Relaxed structures: R-3m RbLaO2(0001) on I41/a CaWO4(112)

4 cells of RbLaO2(0001) on 1 of CaWO4(112), with [1-100] along [11-1]; the film is strained by +4.4% and −0.8% in the plane and −1.2% along its normal. The learned potential PET-MAD placed the film on the substrate, for up to three pairs of terminations. DFT then relaxed up to 6 Å on each side of the interface, with the rest of the substrate held and the rest of the film rigid, and the same atoms of each slab alone.

The interface (12 Ca, 12 La, 72 O, 12 Rb and 12 W atoms), relaxed in r2SCAN+rVV10:
120
Lattice="6.732 0 0 0 7.3846 0 0 0 53.76" pbc="T T F"
O 0.196 5.688 7.173
O 3.907 5.942 8.096
O 1.712 0.399 8.305
O 4.315 1.527 8.482
W 3.347 0.044 8.878
W 0.002 5.483 8.86
Ca 6.627 1.698 9.046
Ca 3.489 3.776 9.005
O 5.79 3.942 9.052
O 1.61 5.08 9.57
O 6.029 6.965 9.665
O 2.004 2.258 10.239
O 3.331 7.13 10.665
O 5.972 2.203 11.219
O 3.791 4.058 11.308
O 6.373 5.136 11.742
W 2.013 1.849 11.982
W 5.383 3.684 12.027
Ca 2.003 5.554 11.965
Ca 5.35 7.351 11.982
O 1.012 0.387 12.227
O 3.624 1.552 12.698
O 1.362 3.298 12.802
O 4.035 5.851 13.339
O 5.352 3.38 13.782
O 1.303 5.915 14.307
O 5.765 0.312 14.412
O 1.646 1.469 14.829
W 0.657 0 15.104
Ca 4.023 1.846 15.104
Ca 0.657 3.692 15.104
W 4.023 5.538 15.104
O 3.034 4.069 15.38
O 5.646 5.226 15.796
O 3.376 7.008 15.902
O 6.06 2.158 16.427
O 0.645 7.072 16.869
O 3.328 2.223 17.394
O 1.058 4.004 17.5
O 3.671 5.162 17.916
Ca 2.682 0 18.192
W 6.048 1.846 18.192
W 2.682 3.692 18.192
Ca 6.048 5.538 18.192
O 5.059 0.377 18.467
O 0.939 1.534 18.884
O 5.401 3.315 18.989
O 1.353 5.851 19.514
O 2.67 3.38 19.957
O 5.374 5.923 20.509
O 3.091 0.292 20.599
O 5.695 1.464 21.073
Ca 1.365 1.879 21.29
Ca 4.712 3.682 21.309
W 1.337 5.547 21.271
W 4.703 7.375 21.315
O 0.352 4.087 21.604
O 2.942 5.188 21.999
O 0.752 7.041 22.08
O 3.383 2.118 22.647
O 4.709 6.995 23.076
O 0.719 2.262 23.635
O 5.118 4.152 23.744
Ca 0.083 0.144 24.215
O 0.952 5.293 24.272
Ca 3.262 5.474 24.273
W 3.394 1.814 24.426
W 0.007 3.747 24.416
O 2.415 0.348 24.873
O 5.039 1.484 24.981
O 2.821 3.282 25.246
O 6.583 3.537 26.115
Rb 1.458 1.742 27.912
Rb 1.446 5.322 27.928
O 2.644 7.222 29.645
O 2.634 3.541 29.67
O 6.237 1.689 29.848
O 6.239 5.384 29.829
La 3.944 1.689 30.738
La 3.941 5.384 30.743
La 0.533 3.535 30.992
La 0.542 7.23 30.972
O 4.95 3.537 31.998
O 4.949 7.228 31.994
O 1.711 1.688 32.093
O 1.707 5.385 32.097
Rb 6.15 1.69 34.069
Rb 2.784 3.536 34.069
Rb 6.15 5.383 34.069
Rb 2.784 7.229 34.069
O 3.907 1.69 36.111
O 0.541 3.536 36.111
O 3.907 5.383 36.111
O 0.541 7.229 36.111
La 1.663 1.69 37.275
La 5.029 3.536 37.275
La 1.663 5.383 37.275
La 5.029 7.229 37.275
O 6.149 1.69 38.439
O 2.783 3.536 38.439
O 6.149 5.382 38.439
O 2.783 7.228 38.439
Rb 3.906 1.69 40.482
Rb 0.54 3.536 40.482
Rb 3.906 5.383 40.482
Rb 0.54 7.229 40.482
O 1.629 1.684 42.444
O 1.629 5.377 42.444
O 5.111 3.528 42.523
O 5.111 7.221 42.523
La 2.8 3.532 43.559
La 2.8 7.224 43.559
La 6.127 1.686 43.791
La 6.127 5.379 43.791
O 3.844 1.683 44.704
O 3.844 5.375 44.704
O 0.679 3.531 44.884
O 0.679 7.224 44.884
Rb 1.881 1.69 46.628
Rb 1.881 5.382 46.628

The strained slab of R-3m RbLaO2(0001) alone (12 La, 24 O and 12 Rb atoms), relaxed in r2SCAN+rVV10:
48
Lattice="6.732 0 0 0 7.3846 0 0 0 32" pbc="T T F"
Rb 1.489 1.69 6.691
Rb 1.489 5.382 6.691
O 2.661 3.536 8.352
O 2.661 7.228 8.352
O 6.264 1.69 8.547
O 6.264 5.383 8.547
La 3.968 1.691 9.472
La 3.968 5.383 9.472
La 0.561 3.537 9.715
La 0.561 7.229 9.715
O 4.981 3.536 10.718
O 4.981 7.229 10.718
O 1.755 1.69 10.801
O 1.755 5.382 10.801
Rb 6.186 1.689 12.796
Rb 2.82 3.535 12.796
Rb 6.186 5.381 12.796
Rb 2.82 7.228 12.796
O 3.943 1.689 14.837
O 0.577 3.535 14.837
O 3.943 5.381 14.837
O 0.577 7.228 14.837
La 1.698 1.689 16.002
La 5.064 3.535 16.002
La 1.698 5.382 16.002
La 5.064 7.228 16.002
O 6.185 1.689 17.166
O 2.819 3.535 17.166
O 6.185 5.381 17.166
O 2.819 7.227 17.166
Rb 3.942 1.689 19.209
Rb 0.576 3.535 19.209
Rb 3.942 5.381 19.209
Rb 0.576 7.228 19.209
O 1.665 1.683 21.171
O 5.146 3.527 21.25
O 1.665 5.376 21.171
O 5.146 7.22 21.25
La 2.836 3.531 22.286
La 2.836 7.223 22.286
La 6.162 1.685 22.518
La 6.162 5.378 22.518
O 3.879 1.682 23.431
O 3.879 5.374 23.431
O 0.714 3.53 23.611
O 0.714 7.223 23.611
Rb 1.917 1.689 25.354
Rb 1.917 5.381 25.354
